Crystal record: Ti2Rh2AsP (P-4m2)

This crystal was built from ZrRhAs (F-43m; itself a constructed crystal) by replacing 50% of the As by P in an ordered pattern, then replacing Zr by Ti.

How was it computed?
r2SCAN: meta-GGA DFT (our DFT code), gave the structure
HSE06: hybrid DFT (VASP), at the r2SCAN geometry
PBEsol: plane-wave DFT (our DFT code), relaxed for itself

Computing times, on virtual CPUs of a shared AMD EPYC server
Method | k-points | One run
r2SCAN (our DFT code) | 6×6×4 | 32 s on 1 CPU
PBEsol (our DFT code) | 6×6×4 | 17 s on 1 CPU
MS2 (GPAW) | 6×6×4 | not given
HSE06 (VASP) | 3×3×3 | not given
DD-RSH-CAM (our DFT code) | 3×3×3 | 40 s on 1 CPU
RPA@r2SCAN (VASP) | n/a | not given
One run is the wall time to compute the 6-atom cell from scratch, at fixed geometry with those k-points, plus any analysis of its bands, orbitals and charges, which differs between methods. One run of DD-RSH-CAM (our DFT code) leaves out the run for its permittivity. The RPA's time for a cell covers about twenty starts of its program, on the primitive cell and several k-meshes, which count as one run.

The formation energy's elemental references include orthorhombic P.

What does the calculation predict?
Band gap (eV): r2SCAN gives 1.03, HSE06 gives 1.64, PBEsol gives 0.81
Formation energy (eV/atom): r2SCAN gives −1.060, PBEsol gives −0.961
Volume per atom (Å³): r2SCAN gives 16.18, PBEsol gives 15.90
Bulk modulus (GPa): PBEsol gives 181
Harmonic-mean hole mass (m_e): r2SCAN gives 0.55, PBEsol gives 0.59
Shear modulus (GPa): PBEsol gives 62

In r2SCAN the gap is direct; the valence edge is mainly Ti d; the conduction edge is mainly Ti d. The machine-learned potential SevenNet-0 disagrees on the shear modulus, giving 18 GPa.

What is known of its stability?
At 0 K, r2SCAN finds no imaginary vibration at the zone centre. The RPA's numerical error is about 5 meV per atom in a crystal with a clear gap and 15 in one without, or at times three times that, so it doesn't resolve smaller differences. In RPA@r2SCAN (VASP), at the r2SCAN geometry, this crystal's formation energy from the elements is −0.930 eV/atom.

Where are the atoms?
data_Ti2Rh2AsP
_symmetry_space_group_name_H-M 'P-4m2'
_symmetry_Int_Tables_number 115
_cell_length_a 4.092
_cell_length_b 4.092
_cell_length_c 5.797
_cell_angle_alpha 90
_cell_angle_beta 90
_cell_angle_gamma 90
loop_
_atom_site_label
_atom_site_fract_x
_atom_site_fract_y
_atom_site_fract_z
P1 0 0 0.5
As1 0.5 0.5 0
Ti1 0 0 0
Ti2 0.5 0.5 0.5
Rh1 0.5 0 0.2572